Relaxed surfaces of Cd2Pb3O8 (P4332)

Miller indices refer to the conventional cell with roughly a = 9.3 Å. A slab's termination, or an adsorbate's site, needn't be the most stable one. Unless it was free, the lattice is the bulk crystal's, which may come from another functional.

A (110) slab (16 Cd, 64 O and 24 Pb atoms), relaxed in r2SCAN:
104
Lattice="9.3238 0 0 0 13.1858 0 0 0 27.6636" pbc="T T F"
O 8.171 3.152 7.262
O 8.519 6.527 7.283
O 8.349 12.957 7.378
O 7.577 9.599 7.658
Pb 8.251 1.507 8.51
Pb 8.312 4.837 8.458
Pb 8.566 8.089 8.624
Pb 8.132 11.362 8.688
O 6.165 5.008 8.837
O 4.682 7.565 8.769
O 6.077 1.454 8.986
O 1.079 1.659 9.015
Cd 2.633 6.623 8.994
O 0.969 11.204 9.022
O 1.108 5.017 9.122
O 1.254 8.292 9.126
Cd 5.006 9.575 9.289
O 6.021 11.405 9.259
Cd 5.156 3.263 9.505
Cd 1.968 13.005 9.519
O 8.382 3.303 10.144
O 8.007 6.682 10.231
O 8.075 13.086 10.236
Pb 5.785 6.515 10.308
Pb 1.282 3.286 10.389
O 8.344 9.74 10.405
Pb 5.847 13.153 10.479
O 3.379 3.503 10.603
Pb 1.177 9.835 10.679
O 3.74 12.937 10.673
O 3.388 9.891 10.875
O 3.573 6.478 10.998
O 5.639 8.279 11.588
O 5.729 4.851 11.748
Cd 7.24 3.28 12.015
Cd 0.138 6.532 11.965
O 1.388 11.607 11.954
Cd 9.229 0.02 12.077
O 6.073 1.429 12.109
O 1.024 1.874 12.07
Cd 6.98 9.904 12.144
O 1.351 4.677 12.206
O 1.42 8.298 12.163
Pb 3.648 4.82 12.345
O 5.767 11.777 12.272
Pb 3.591 8.199 12.427
Pb 3.498 11.574 12.354
O 3.803 9.89 13.714
Pb 1.201 3.068 13.805
O 3.374 3.354 13.802
O 8.38 3.429 13.821
O 3.558 6.528 13.757
O 3.718 13.053 13.842
Pb 5.863 0.228 13.859
O 8.465 6.593 13.949
O 8.219 9.955 13.906
O 8.036 13.128 13.861
Pb 8.253 8.284 15.237
Pb 8.16 4.908 15.309
Pb 8.309 11.662 15.318
O 1.106 4.706 15.391
Cd 2.319 6.578 15.52
O 6.082 8.185 15.5
O 6.013 11.805 15.458
Cd 2.578 0.016 15.649
O 5.686 1.423 15.594
O 1.411 1.868 15.555
Cd 4.568 3.276 15.586
O 6.049 4.875 15.71
Cd 4.8 9.95 15.698
O 1.067 11.631 15.916
O 0.977 8.203 16.076
O 8.235 10.004 16.666
O 8.049 6.591 16.788
O 8.402 3.545 16.991
Pb 5.839 6.647 16.984
O 8.041 12.979 17.061
Pb 1.185 3.329 17.184
Pb 5.944 0.01 17.275
O 3.682 6.742 17.259
O 3.413 3.396 17.427
O 3.345 9.8 17.432
Pb 1.123 9.967 17.355
O 3.72 13.179 17.519
Cd 6.629 3.477 18.144
Cd 0.494 0.034 18.158
O 1.359 5.078 18.405
Cd 0.345 6.908 18.375
O 5.916 8.19 18.537
O 5.77 11.465 18.542
O 5.741 1.637 18.648
O 5.631 5.279 18.642
O 1.415 1.842 18.678
Cd 7.294 9.86 18.67
O 1.503 11.474 18.826
O 0.02 8.917 18.894
Pb 3.47 5.12 18.975
Pb 3.904 8.393 19.04
Pb 3.589 1.789 19.154
Pb 3.65 11.645 19.206
O 2.915 6.883 20.005
O 3.688 3.525 20.286
O 3.509 0.144 20.401
O 3.857 9.955 20.381

A (110) slab (16 Cd, 64 O and 24 Pb atoms), relaxed in r2SCAN with the first 40 atoms held:
104
Lattice="9.3238 0 0 0 13.1858 0 0 0 27.4444" pbc="T T F"
Cd 9.211 0 12.025
Cd 7.105 3.296 12.025
O 5.735 4.976 11.964
O 1.343 8.212 12.025
O 5.65 8.27 12.025
O 1.258 11.506 11.964
O 5.96 1.458 12.123
O 1.033 1.839 12.123
O 1.38 4.641 12.184
Cd 0.112 6.434 12.184
Cd 6.881 10.048 12.184
O 5.613 11.841 12.184
Pb 3.644 4.84 12.288
Pb 3.349 11.642 12.288
Pb 3.496 8.241 12.392
O 3.364 6.533 13.641
O 3.629 9.949 13.641
Pb 5.827 0.208 13.832
Pb 1.165 3.088 13.832
O 8.335 3.456 13.803
O 7.981 13.027 13.803
O 3.319 3.456 13.861
O 3.673 13.027 13.861
O 8.291 6.533 14.022
O 8.025 9.949 14.022
Pb 8.158 8.241 15.272
Pb 8.011 4.84 15.376
Pb 8.306 11.642 15.376
O 5.694 1.458 15.54
O 1.298 1.839 15.54
O 0.951 4.641 15.48
Cd 2.219 6.434 15.48
Cd 4.774 10.048 15.48
O 6.042 11.841 15.48
Cd 2.443 0 15.639
Cd 4.55 3.296 15.639
O 0.988 8.212 15.639
O 6.004 8.27 15.639
O 5.919 4.976 15.699
O 1.073 11.506 15.699
O 3.7 6.389 7.065
O 7.647 6.454 7.101
O 8.669 10.028 7.101
O 3.293 10.094 7.065
Pb 5.647 6.628 7.339
Pb 1.346 9.855 7.339
O 7.917 3.41 7.433
O 8.399 13.072 7.433
Pb 8.158 1.648 8.503
Pb 8.256 5.072 8.692
Pb 8.061 11.41 8.692
O 5.96 1.519 8.937
O 1.033 1.777 8.937
Cd 2.542 6.587 8.922
Cd 4.451 9.896 8.922
O 5.946 5.197 8.986
O 5.574 8.024 8.956
O 1.418 8.458 8.956
O 1.047 11.285 8.986
O 1.027 5.004 9.101
O 5.965 11.478 9.101
Cd 5.024 3.325 9.354
Cd 1.969 13.157 9.354
O 7.997 0.014 10.211
O 8.32 3.283 10.211
Pb 5.786 0.019 10.429
Pb 1.207 3.277 10.429
O 8.058 6.366 10.463
O 8.259 10.116 10.463
O 3.327 3.528 10.57
O 3.666 12.954 10.57
Pb 5.975 6.724 10.653
Pb 1.018 9.758 10.653
O 3.694 6.577 10.843
O 3.299 9.906 10.843
O 7.993 6.543 16.808
O 8.324 9.94 16.808
O 8.296 3.483 17.09
O 8.02 13 17.09
Pb 5.927 0.112 17.227
Pb 1.066 3.184 17.227
O 3.548 6.374 17.211
Pb 5.716 6.715 17.163
Pb 1.277 9.767 17.163
O 3.444 10.108 17.211
O 3.681 0.103 17.423
O 3.312 3.194 17.423
Cd 0.283 6.71 18.239
Cd 6.71 9.772 18.239
Cd 6.643 3.414 18.38
Cd 0.35 13.069 18.38
O 1.315 4.878 18.59
O 5.678 11.605 18.59
O 5.685 1.582 18.744
O 1.308 1.714 18.744
O 5.566 5.161 18.742
O 1.426 11.321 18.742
Pb 3.459 4.912 18.778
O 6.011 7.942 18.784
O 0.981 8.54 18.784
Pb 3.534 11.571 18.778
Pb 3.496 1.648 19.203
O 3.605 3.437 20.269
O 3.388 13.045 20.269

A (100) slab (16 Cd, 64 O and 24 Pb atoms), relaxed in r2SCAN:
104
Lattice="9.3238 0 0 0 9.3238 0 0 0 33.2921" pbc="T T F"
O 1.559 7.819 7.786
O 1.294 3.776 8.12
Cd 8.965 8.641 8.105
O 8.469 6.549 8.255
O 5.586 8.438 8.292
Pb 1.084 5.732 8.545
O 3.55 1.012 8.574
O 7.946 1.063 8.568
Pb 5.738 1.217 8.576
O 5.639 3.258 8.701
Pb 3.429 8.232 8.685
O 3.38 6.092 8.81
Cd 2.354 2.616 9.547
Cd 6.803 6.966 9.556
Pb 8.296 1.246 10.725
O 6.033 1.321 10.735
O 1.306 5.738 10.691
Pb 5.9 3.63 10.818
O 5.643 5.731 10.815
O 3.552 8.087 10.815
O 8.062 8.375 10.831
O 1.078 1.374 10.931
O 8.019 3.367 10.938
O 3.65 3.672 11.044
Pb 3.448 5.945 10.999
Cd 4.751 0.094 12.018
Cd 0.132 4.563 12.06
O 8.376 0.963 12.938
Pb 8.186 7.997 12.946
O 5.714 3.346 12.972
Pb 1.309 1.04 13.12
O 3.393 1.337 13.116
O 3.341 5.637 13.083
O 6.051 8.238 13.25
O 1.004 8.266 13.232
Pb 3.628 3.492 13.314
O 8.325 5.921 13.319
O 1.363 3.287 13.362
Cd 7.11 2.242 14.214
Cd 2.22 6.92 14.429
O 7.986 7.942 15.247
O 1.016 1.258 15.286
Pb 5.73 8.144 15.347
O 3.318 3.616 15.405
O 8.342 3.599 15.363
Pb 8.05 5.694 15.48
O 5.976 0.979 15.564
Pb 1.167 3.339 15.636
O 5.959 5.997 15.64
O 0.982 5.612 15.688
O 3.635 8.007 15.655
Cd 9.22 9.213 16.538
Cd 4.559 4.773 16.754
O 8.297 5.978 17.637
O 5.643 8.373 17.604
Pb 5.829 1.323 17.656
O 1.314 3.683 17.728
O 1.297 7.988 17.652
Pb 3.388 8.291 17.812
O 7.98 1.046 17.887
O 3.68 1.063 17.929
Pb 1.068 5.842 17.945
O 5.677 3.404 18.006
O 3.324 6.043 18.045
Cd 6.881 7.066 18.864
Cd 2.448 2.42 19.078
O 6.024 1.375 19.93
Pb 8.289 1.17 19.979
O 1.389 5.747 20.042
O 3.664 8.065 19.973
O 5.666 5.719 20.06
O 8.055 3.324 20.177
Pb 5.971 3.622 20.172
O 8.003 8.349 20.209
O 1.052 1.316 20.32
Pb 3.525 5.989 20.346
O 3.714 3.699 20.354
Cd 4.794 0.099 21.232
Cd 0.089 4.568 21.274
O 8.312 0.99 22.248
Pb 8.11 8.041 22.293
O 3.357 1.295 22.354
O 5.74 3.288 22.361
Pb 1.238 1.032 22.474
O 3.4 5.611 22.462
O 8.214 5.899 22.477
O 0.981 8.254 22.477
O 1.372 3.341 22.557
Pb 3.634 3.416 22.567
O 5.968 8.248 22.601
Cd 7.016 2.046 23.746
Cd 2.141 7.02 23.736
O 8.041 7.894 24.482
O 0.977 1.404 24.591
Pb 8.091 5.753 24.607
Pb 1.076 3.445 24.716
O 3.284 3.599 24.724
O 8.212 3.649 24.718
Pb 5.746 8.253 24.747
O 0.924 5.548 25
O 3.807 7.437 25.037
O 5.956 0.886 25.172
Cd 4.303 5.345 25.187
O 6.221 6.166 25.506

A (210) slab (24 Cd, 96 O and 36 Pb atoms), relaxed in r2SCAN:
156
Lattice="9.3238 0 0 0 20.8486 0 0 0 27.9778" pbc="T T F"
O 5.541 0.015 7.004
O 8.271 5.505 7.439
O 7.988 18.83 8.127
O 0.856 3.173 8.171
Cd 5.074 1.587 8.291
O 5.492 13.787 8.276
Pb 6.028 19.323 8.262
Pb 8.033 3.662 8.356
O 8.026 8.93 8.425
O 5.912 3.557 8.545
O 3.699 19.127 8.634
O 5.634 17.154 8.838
Pb 8.118 6.967 8.984
Cd 6.728 15.265 8.991
Cd 1.807 4.808 9.249
O 4.006 10.762 9.153
O 7.824 11.911 9.165
Pb 5.721 11.988 9.236
O 1.503 16.84 9.2
O 8.138 1.722 9.34
O 1.001 6.738 9.371
O 5.91 6.833 9.443
Pb 0.942 1.497 9.509
Pb 3.646 17.188 9.519
O 3.193 1.53 9.563
Cd 0.059 18.508 9.641
Cd 4.734 8.689 9.755
O 5.58 20.669 9.983
O 1.265 20.368 10.065
O 7.907 4.866 10.17
Pb 8.368 10.154 10.171
O 3.588 4.472 10.348
Pb 5.647 4.926 10.326
O 8.429 15.415 10.304
Pb 1.267 15.077 10.36
O 3.438 15.284 10.419
O 1.114 9.876 10.53
Pb 3.472 20.305 10.465
O 6.223 10.014 10.594
Cd 2.662 11.404 10.773
Cd 6.854 1.164 11.078
O 1.257 2.89 11.118
O 8.422 7.927 11.068
Pb 1.283 7.812 11.205
O 5.458 12.669 11.279
O 1.458 13.23 11.34
O 3.431 18.343 11.33
O 3.393 8.034 11.377
O 5.614 2.929 11.513
Pb 3.365 2.687 11.574
O 8.383 18.151 11.589
Cd 9.107 4.331 11.931
Cd 4.669 14.482 12.046
O 3.613 0.643 12.236
O 8.155 10.892 12.321
Pb 8.062 16.148 12.313
O 5.946 5.594 12.369
O 1.11 5.952 12.381
O 1.03 15.891 12.375
Pb 6.047 10.982 12.517
O 5.962 16.129 12.636
O 8.119 0.535 12.653
Cd 7.096 7.422 12.703
O 3.697 10.834 12.684
Cd 2.291 17.607 13.001
Pb 8.22 19.377 13.329
O 1.384 8.596 13.363
Pb 3.646 8.742 13.436
O 5.75 8.971 13.371
O 8.314 14.279 13.396
O 3.67 3.477 13.511
O 7.965 3.498 13.496
Pb 1.076 13.913 13.498
Pb 5.827 3.84 13.58
O 6.044 19.257 13.625
O 3.31 13.993 13.716
O 1.022 19.193 13.679
Cd 0.1 10.285 13.923
Cd 4.761 0.139 14.055
O 5.683 12.08 14.298
O 7.972 17.28 14.261
Pb 1.166 6.585 14.398
O 1.382 12.016 14.353
Pb 8.308 1.682 14.542
O 3.303 6.926 14.482
O 8.332 6.947 14.467
Pb 5.738 17.36 14.48
O 1.089 1.453 14.607
O 6.046 1.828 14.614
Pb 3.558 11.896 14.649
O 3.652 16.993 14.581
Cd 6.953 13.666 14.977
Cd 2.434 3.003 15.275
O 3.457 9.889 15.324
O 1.3 15.144 15.342
O 8.359 20.438 15.294
Pb 1.385 20.291 15.461
O 5.772 4.473 15.597
O 1.284 4.83 15.609
O 5.692 15.382 15.602
O 8.275 9.782 15.741
Pb 3.4 15.124 15.664
O 3.494 20.381 15.657
Cd 0.007 16.791 15.932
Cd 4.445 6.094 16.046
Pb 8.027 7.737 16.403
O 3.722 13.122 16.389
O 0.952 7.495 16.465
O 8.055 2.391 16.601
O 8.092 12.93 16.648
O 6.12 18.042 16.638
O 0.797 18.604 16.699
Pb 5.945 2.612 16.773
O 3.761 2.497 16.91
O 5.918 7.534 16.86
Cd 2.192 9.261 16.9
Cd 7.324 19.869 17.205
O 1.561 0.411 17.384
O 5.776 0.549 17.447
Pb 8.133 10.967 17.513
O 8.25 5.953 17.63
O 8.1 15.988 17.559
Pb 5.929 16.196 17.618
Pb 0.986 5.498 17.652
O 3.767 15.858 17.674
Pb 3.706 0.271 17.807
O 3.245 5.558 17.808
O 5.927 10.905 17.913
O 0.919 10.604 17.995
Cd 0.072 1.735 18.223
Cd 4.721 12.765 18.336
O 7.855 8.894 18.415
O 1.248 3.591 18.535
Pb 5.604 8.927 18.469
Pb 8.308 14.085 18.459
O 5.663 3.686 18.607
O 3.476 8.702 18.637
Cd 6.469 5.617 18.728
Pb 1.059 19.284 18.742
O 6.165 14.433 18.777
O 3.162 19.362 18.813
O 8.667 20.511 18.825
Pb 3.456 3.458 18.993
Cd 2.066 16.008 18.986
O 0.972 14.119 19.14
O 8.361 12.145 19.343
O 1.25 6.867 19.433
O 3.364 1.495 19.553
Pb 3.371 6.762 19.621
Cd 0.412 8.837 19.686
Pb 1.366 11.95 19.715
O 0.83 17.486 19.702
O 5.517 7.251 19.807
O 3.326 12.442 19.851
O 3.609 4.92 20.538
O 0.879 10.41 20.974
